Relaxed surfaces of SnSeO4F2 (P4/n)

Miller indices refer to the conventional cell with roughly a = 6.3 Å, c = 6.5 Å. A slab's termination, or an adsorbate's site, needn't be the most stable one. Unless it was free, the lattice is the bulk crystal's, which may come from another functional.

A (001) slab (8 F, 16 O, 4 Se and 4 Sn atoms), relaxed in r2SCAN+rVV10:
32
Lattice="6.5544 0 0 0 6.5544 0 0 0 26.4828" pbc="T T F"
F 4.916 4.916 7.145
O 5.373 0.412 9.006
O 4.459 2.865 9.006
O 0.412 4.459 9.006
Sn 4.916 4.916 9.023
O 2.865 5.373 9.006
F 1.639 1.639 9.052
Se 4.916 1.639 9.999
Se 1.639 4.916 9.999
F 4.916 4.916 10.927
O 3.688 1.184 10.993
Sn 1.639 1.639 10.961
O 6.144 2.093 10.993
O 2.093 3.688 10.993
O 1.184 6.144 10.993
F 1.639 1.639 12.843
F 4.916 4.916 13.64
O 5.37 0.41 15.49
O 4.461 2.867 15.49
O 0.41 4.461 15.49
Sn 4.916 4.916 15.522
O 2.867 5.37 15.49
F 1.639 1.639 15.555
Se 4.916 1.639 16.484
Se 1.639 4.916 16.484
F 4.916 4.916 17.431
O 3.689 1.181 17.476
Sn 1.639 1.639 17.459
O 6.142 2.096 17.476
O 2.096 3.689 17.476
O 1.181 6.142 17.476
F 1.639 1.639 19.338

A (001) slab (12 F, 24 O, 6 Se and 6 Sn atoms), relaxed in r2SCAN+rVV10 with the first 18 atoms held:
48
Lattice="6.5544 0 0 0 6.5544 0 0 0 32.9664" pbc="T T F"
F 1.639 1.639 12.859
F 4.916 4.916 13.624
O 5.375 0.413 15.483
O 4.457 2.865 15.483
O 0.413 4.457 15.483
Sn 4.916 4.916 15.507
O 2.865 5.375 15.483
F 1.639 1.639 15.554
Se 4.916 1.639 16.483
Se 1.639 4.916 16.483
F 4.916 4.916 17.412
O 3.69 1.179 17.483
Sn 1.639 1.639 17.46
O 6.142 2.098 17.483
O 2.098 3.69 17.483
O 1.179 6.142 17.483
F 1.639 1.639 19.343
F 4.916 4.916 20.107
F 4.916 4.916 7.159
O 5.374 0.412 9.022
O 4.458 2.865 9.022
O 0.412 4.458 9.022
Sn 4.916 4.916 9.038
O 2.865 5.374 9.022
F 1.639 1.639 9.068
Se 4.916 1.639 10.015
Se 1.639 4.916 10.015
F 4.916 4.916 10.941
O 3.688 1.184 11.009
Sn 1.639 1.639 10.977
O 6.144 2.094 11.009
O 2.094 3.688 11.009
O 1.184 6.144 11.009
O 5.371 0.411 21.957
F 1.639 1.639 22.025
O 4.461 2.867 21.957
O 0.411 4.461 21.957
Sn 4.916 4.916 21.989
O 2.867 5.371 21.957
Se 4.916 1.639 22.951
Se 1.639 4.916 22.951
O 3.69 1.18 23.944
Sn 1.639 1.639 23.929
O 6.142 2.097 23.944
O 2.097 3.69 23.944
F 4.916 4.916 23.898
O 1.18 6.142 23.944
F 1.639 1.639 25.807
